Relaxed surfaces of NaNiO2 (C2/m)

Miller indices refer to the conventional cell with roughly a = 5.3 Å, b = 2.9 Å, c = 5.6 Å, beta = 110.5°. A slab's termination, or an adsorbate's site, needn't be the most stable one. Unless it was free, the lattice is the bulk crystal's, which may come from another functional.

A (10-1) slab with H added as an adsorbate (1 H, 8 Na, 8 Ni and 16 O atoms, net moment 1 μB), relaxed in r2SCAN+U with the first 8 atoms held:
33
Lattice="5.6622 0 0 0 6.1888 0 0 0 21.6985" pbc="T T F"
Na 1.413 4.778 6.07
Na 4.244 4.778 6.07
O 2.829 2.938 6.168
O 5.66 2.938 6.168
O 2.828 0.403 6.282
O 5.66 0.403 6.282
Ni 1.413 1.68 6.322
Ni 4.244 1.68 6.322
O 1.414 1.495 8.426
O 4.248 1.504 8.419
Ni 0.001 0.206 8.459
Ni 2.839 0.206 8.461
Na 2.842 3.32 8.468
Na 5.66 3.319 8.465
O 1.422 5.102 8.513
O 4.258 5.118 8.509
Ni 1.429 4.955 10.59
O 0.02 0.028 10.684
O 2.826 0.028 10.655
Na 4.256 1.826 10.743
Na 1.436 1.823 10.785
O 0.051 3.679 10.802
O 2.818 3.687 10.823
Ni 4.258 4.952 10.795
Ni 0.03 3.412 12.881
Ni 2.897 3.413 12.943
O 4.247 4.768 12.909
O 4.237 2.105 13.005
Na 0.014 0.376 13.143
Na 2.887 0.367 13.135
O 1.51 2.14 13.065
O 1.507 4.786 13.478
H 1.511 4.66 14.434

A (10-1) slab with H added as an adsorbate (1 H, 8 Na, 8 Ni and 16 O atoms, net moment 1 μB), relaxed in r2SCAN+U with the first 8 atoms held:
33
Lattice="5.6622 0 0 0 6.1888 0 0 0 21.6985" pbc="T T F"
Na 1.413 4.778 6.07
Na 4.244 4.778 6.07
O 2.829 2.938 6.168
O 5.66 2.938 6.168
O 2.828 0.403 6.282
O 5.66 0.403 6.282
Ni 1.413 1.68 6.322
Ni 4.244 1.68 6.322
O 1.412 1.493 8.433
O 4.244 1.5 8.425
Na 5.658 3.321 8.421
Ni 2.836 0.213 8.466
Ni 5.661 0.208 8.471
Na 2.839 3.315 8.491
O 1.431 5.117 8.512
O 4.245 5.129 8.51
O 0.031 3.686 10.646
Ni 1.421 4.936 10.593
O 0.012 0.015 10.697
O 2.826 0.014 10.73
Na 1.401 1.836 10.826
Na 4.274 1.84 10.767
Ni 4.261 4.924 10.784
O 2.809 3.655 10.868
O 4.296 2.111 13.042
Ni 2.893 3.365 12.965
O 4.289 4.65 13
Na 0.016 0.323 13.148
Na 2.891 0.325 13.126
O 1.465 2.121 13.155
Ni 0.026 3.361 13.179
O 1.444 4.69 13.511
H 1.485 4.603 14.471

A (10-1) slab with H added as an adsorbate (1 H, 8 Na, 8 Ni and 16 O atoms, net moment 1 μB), relaxed in r2SCAN+U with the first 8 atoms held:
33
Lattice="5.6622 0 0 0 6.1888 0 0 0 21.6985" pbc="T T F"
Na 1.413 4.778 6.07
Na 4.244 4.778 6.07
O 2.829 2.938 6.168
O 5.66 2.938 6.168
O 2.828 0.403 6.282
O 5.66 0.403 6.282
Ni 1.413 1.68 6.322
Ni 4.244 1.68 6.322
O 1.413 1.497 8.422
O 4.245 1.497 8.431
Na 0.001 3.336 8.414
Ni 0.002 0.206 8.476
Ni 2.834 0.212 8.47
Na 2.835 3.325 8.484
O 1.432 5.126 8.524
O 4.245 5.125 8.527
O 0.024 3.672 10.64
O 0.008 0.037 10.699
O 2.832 0.031 10.737
Na 1.403 1.839 10.722
Ni 1.419 4.934 10.745
Ni 4.262 4.928 10.739
Na 4.276 1.848 10.777
O 2.83 3.615 10.841
Ni 2.896 3.496 12.914
O 4.293 4.746 12.93
O 1.44 4.736 12.994
Na 2.894 0.301 13.084
Na 5.658 0.306 13.082
O 4.272 2.222 13.142
Ni 0.015 3.485 13.132
O 1.44 2.146 13.366
H 1.51 2.164 14.329

A (10-1) slab with H added as an adsorbate (1 H, 8 Na, 8 Ni and 16 O atoms, net moment 1 μB), relaxed in r2SCAN+U with the first 8 atoms held:
33
Lattice="5.6622 0 0 0 6.1888 0 0 0 21.6985" pbc="T T F"
Na 1.413 4.778 6.07
Na 4.244 4.778 6.07
O 2.829 2.938 6.168
O 5.66 2.938 6.168
O 2.828 0.403 6.282
O 5.66 0.403 6.282
Ni 1.413 1.68 6.322
Ni 4.244 1.68 6.322
O 1.414 1.496 8.424
O 4.243 1.496 8.423
Ni 0.002 0.205 8.468
Ni 2.833 0.205 8.465
Na 0.002 3.328 8.465
Na 2.833 3.329 8.464
O 1.424 5.118 8.514
O 4.251 5.116 8.521
O 0.006 0.048 10.65
O 2.829 0.046 10.688
Na 1.421 1.828 10.739
Ni 1.419 4.957 10.749
Ni 4.258 4.954 10.743
Na 4.254 1.834 10.755
O 0.025 3.646 10.8
O 2.831 3.655 10.787
Ni 2.868 3.526 12.849
Ni 5.627 3.529 12.898
O 1.365 4.805 12.924
O 4.307 4.851 12.883
Na 2.883 0.344 13.096
Na 5.639 0.36 13.069
O 4.3 2.195 13.07
O 1.37 2.137 13.277
H 1.366 2.167 14.24

A (10-1) slab with H added as an adsorbate (1 H, 8 Na, 8 Ni and 16 O atoms, net moment 1 μB), relaxed in r2SCAN+U with the first 8 atoms held:
33
Lattice="5.6622 0 0 0 6.1888 0 0 0 21.6985" pbc="T T F"
Na 1.413 4.778 6.07
Na 4.244 4.778 6.07
O 2.829 2.938 6.168
O 5.66 2.938 6.168
O 2.828 0.403 6.282
O 5.66 0.403 6.282
Ni 1.413 1.68 6.322
Ni 4.244 1.68 6.322
O 1.413 1.5 8.422
O 4.243 1.501 8.427
Na 0.002 3.336 8.447
Ni 0.001 0.21 8.473
Ni 2.833 0.212 8.47
Na 2.832 3.332 8.473
O 1.426 5.125 8.524
O 4.25 5.124 8.529
O 0.006 0.054 10.691
O 2.831 0.05 10.69
Na 1.413 1.843 10.729
O 0.025 3.673 10.733
Ni 4.255 4.951 10.743
Na 4.265 1.853 10.766
O 2.828 3.641 10.821
Ni 1.422 4.958 10.752
Ni 2.888 3.536 12.897
O 4.242 4.819 12.903
Ni 0.004 3.529 13.007
O 1.47 4.806 12.955
Na 5.641 0.348 13.096
Na 2.888 0.356 13.063
O 4.234 2.229 13.109
O 1.468 2.162 13.313
H 1.532 2.163 14.275

A (10-1) slab with H added as an adsorbate (1 H, 8 Na, 8 Ni and 16 O atoms, net moment 1 μB), relaxed in r2SCAN+U with the first 8 atoms held:
33
Lattice="5.6622 0 0 0 6.1888 0 0 0 21.6985" pbc="T T F"
Na 1.413 4.778 6.07
Na 4.244 4.778 6.07
O 2.829 2.938 6.168
O 5.66 2.938 6.168
O 2.828 0.403 6.282
O 5.66 0.403 6.282
Ni 1.413 1.68 6.322
Ni 4.244 1.68 6.322
O 1.413 1.498 8.425
O 4.245 1.491 8.434
Na 2.827 3.323 8.418
Ni 0.006 0.212 8.464
Ni 2.83 0.207 8.474
Na 0.008 3.313 8.499
O 1.412 5.13 8.512
O 4.264 5.116 8.515
O 2.86 3.682 10.633
Ni 4.251 4.93 10.594
O 2.845 0.012 10.701
O 5.657 0.008 10.744
Na 1.443 1.838 10.764
Na 4.227 1.836 10.841
Ni 1.431 4.92 10.792
O 5.639 3.651 10.871
O 1.478 2.107 13.038
Ni 0.074 3.364 12.968
O 1.468 4.651 12.993
Na 0.073 0.326 13.137
Na 2.857 0.319 13.145
O 4.314 2.115 13.176
Ni 2.87 3.358 13.19
O 4.291 4.69 13.539
H 4.343 4.591 14.497

A (10-1) slab with H added as an adsorbate (1 H, 8 Na, 8 Ni and 16 O atoms, net moment 1 μB), relaxed in r2SCAN+U with the first 8 atoms held:
33
Lattice="5.6622 0 0 0 6.1888 0 0 0 21.6985" pbc="T T F"
Na 1.413 4.778 6.07
Na 4.244 4.778 6.07
O 2.829 2.938 6.168
O 5.66 2.938 6.168
O 2.828 0.403 6.282
O 5.66 0.403 6.282
Ni 1.413 1.68 6.322
Ni 4.244 1.68 6.322
O 1.412 1.498 8.419
O 4.246 1.497 8.421
Ni 0.003 0.204 8.465
Ni 2.835 0.204 8.457
Na 0.004 3.325 8.46
Na 2.835 3.326 8.461
O 1.423 5.113 8.513
O 4.258 5.111 8.518
O 2.832 0.043 10.641
O 0.01 0.045 10.664
Na 1.433 1.827 10.725
Na 4.252 1.835 10.748
Ni 1.43 4.955 10.738
Ni 4.252 4.95 10.733
O 2.832 3.643 10.793
O 0.031 3.655 10.78
Ni 2.892 3.534 12.888
Ni 5.655 3.526 12.852
O 1.493 4.815 12.927
O 4.212 4.848 12.875
Na 5.641 0.343 13.055
Na 2.884 0.362 13.078
O 4.218 2.195 13.061
O 1.489 2.141 13.266
H 1.49 2.166 14.229

A (10-1) slab with H added as an adsorbate (1 H, 8 Na, 8 Ni and 16 O atoms, net moment 1 μB), relaxed in r2SCAN+U with the first 8 atoms held:
33
Lattice="5.6622 0 0 0 6.1888 0 0 0 21.6985" pbc="T T F"
Na 1.413 4.778 6.07
Na 4.244 4.778 6.07
O 2.829 2.938 6.168
O 5.66 2.938 6.168
O 2.828 0.403 6.282
O 5.66 0.403 6.282
Ni 1.413 1.68 6.322
Ni 4.244 1.68 6.322
O 1.415 1.497 8.43
O 4.242 1.505 8.419
Ni 0 0.206 8.464
Ni 2.838 0.207 8.466
Na 2.841 3.32 8.463
Na 5.66 3.322 8.466
O 1.429 5.102 8.517
O 4.253 5.118 8.514
Ni 1.425 4.956 10.593
O 0.02 0.028 10.668
O 2.828 0.032 10.686
Na 4.262 1.832 10.737
Na 1.416 1.827 10.789
O 0.045 3.685 10.828
O 2.811 3.684 10.809
Ni 4.259 4.952 10.804
Ni 2.834 3.408 12.892
Ni 5.634 3.411 12.945
O 4.282 4.766 12.929
O 4.295 2.11 12.987
Na 2.852 0.372 13.113
Na 5.641 0.365 13.133
O 1.356 2.131 13.081
O 1.36 4.774 13.484
H 1.372 4.671 14.443

A (10-1) slab with H added as an adsorbate (1 H, 8 Na, 8 Ni and 16 O atoms), relaxed in r2SCAN+U with the first 8 atoms held:
33
Lattice="5.6622 0 0 0 6.1888 0 0 0 21.6985" pbc="T T F"
Na 1.413 4.778 6.07
Na 4.244 4.778 6.07
O 2.829 2.938 6.168
O 5.66 2.938 6.168
O 2.828 0.403 6.282
O 5.66 0.403 6.282
Ni 1.413 1.68 6.322
Ni 4.244 1.68 6.322
O 1.412 1.503 8.397
O 4.245 1.503 8.422
Ni 0 0.212 8.473
Ni 2.826 0.212 8.473
Na 2.827 3.333 8.468
Na 5.661 3.334 8.468
O 1.412 5.118 8.517
O 4.245 5.121 8.538
O 0.05 0.083 10.676
O 2.776 0.085 10.663
Na 1.413 1.843 10.675
Na 4.246 1.845 10.716
Ni 1.415 4.961 10.723
Ni 4.242 4.962 10.714
O 0.057 3.628 10.822
O 2.772 3.624 10.828
Ni 2.866 3.54 12.872
Ni 5.635 3.545 12.861
O 4.226 4.851 12.932
Na 2.85 0.377 12.997
Na 5.644 0.367 13.015
O 4.232 2.24 13.047
O 1.441 4.798 12.982
O 1.432 2.16 13.312
H 1.436 2.218 14.274

A (10-1) slab with H added as an adsorbate (1 H, 8 Na, 8 Ni and 16 O atoms), relaxed in r2SCAN+U with the first 8 atoms held:
33
Lattice="5.6622 0 0 0 6.1888 0 0 0 21.6985" pbc="T T F"
Na 1.413 4.778 6.07
Na 4.244 4.778 6.07
O 2.829 2.938 6.168
O 5.66 2.938 6.168
O 2.828 0.403 6.282
O 5.66 0.403 6.282
Ni 1.413 1.68 6.322
Ni 4.244 1.68 6.322
O 1.413 1.5 8.406
O 4.244 1.506 8.418
Ni 2.828 0.214 8.471
Ni 5.659 0.213 8.47
Na 2.831 3.323 8.474
Na 5.658 3.324 8.475
O 1.414 5.11 8.51
O 4.243 5.125 8.529
Ni 1.413 4.958 10.598
O 0.054 0.063 10.659
O 2.771 0.068 10.675
Na 1.407 1.836 10.749
Na 4.247 1.832 10.711
Ni 4.244 4.956 10.748
O 0.072 3.654 10.849
O 2.754 3.653 10.83
Ni 2.831 3.4 12.875
Ni 5.628 3.415 12.905
Na 5.645 0.348 13.042
O 4.274 2.114 13.004
O 4.261 4.716 12.957
Na 2.832 0.361 13.057
O 1.36 2.154 13.083
O 1.376 4.762 13.467
H 1.38 4.616 14.421

A (10-1) slab (8 Na, 8 Ni and 16 O atoms), relaxed in r2SCAN+U with the first 8 atoms held:
32
Lattice="5.6622 0 0 0 6.1888 0 0 0 21.6985" pbc="T T F"
Na 1.413 4.778 6.07
Na 4.244 4.778 6.07
O 2.829 2.938 6.168
O 5.66 2.938 6.168
O 2.828 0.403 6.282
O 5.66 0.403 6.282
Ni 1.413 1.68 6.322
Ni 4.244 1.68 6.322
O 1.413 1.498 8.421
O 4.244 1.498 8.42
Ni 2.828 0.207 8.466
Ni 5.659 0.207 8.465
Na 2.828 3.329 8.46
Na 5.66 3.329 8.46
O 1.412 5.119 8.517
O 4.243 5.119 8.516
O 2.829 0.041 10.678
O 5.659 0.041 10.678
Na 1.412 1.832 10.739
Na 4.244 1.832 10.735
Ni 1.412 4.954 10.731
Ni 4.243 4.954 10.733
O 2.828 3.663 10.777
O 5.658 3.663 10.777
Ni 2.827 3.48 12.877
Ni 5.659 3.479 12.876
O 1.412 4.758 12.913
O 4.243 4.757 12.915
O 1.412 2.222 13.037
O 4.243 2.221 13.028
Na 2.827 0.381 13.126
Na 5.659 0.381 13.13
